Relaxed crystal structures

CdAu2SiSe2S2 (C2), relaxed in r2SCAN+rVV10:
{"group": "C2", "cell": {"a": 12.599, "b": 6.058, "c": 5.171, "beta": 111.33}, "sites": [["Au", "4c", 0.2565, 0, 0.239], ["Cd", "2a", 0, 0.7254, 0], ["Si", "2b", 0, 0.2255, 0.5], ["Se", "4c", 0.1207, 0.9527, 0.7708], ["S", "4c", 0.1067, 0.4044, 0.3342]]}

CdAu2GeSe2S2 (C2), relaxed in r2SCAN+rVV10:
{"group": "C2", "cell": {"a": 12.894, "b": 6.146, "c": 5.077, "beta": 110.7}, "sites": [["Au", "4c", 0.2567, 0, 0.2418], ["Cd", "2a", 0, 0.729, 0], ["Ge", "2b", 0, 0.2282, 0.5], ["Se", "4c", 0.1229, 0.9468, 0.7739], ["S", "4c", 0.1101, 0.4151, 0.3257]]}
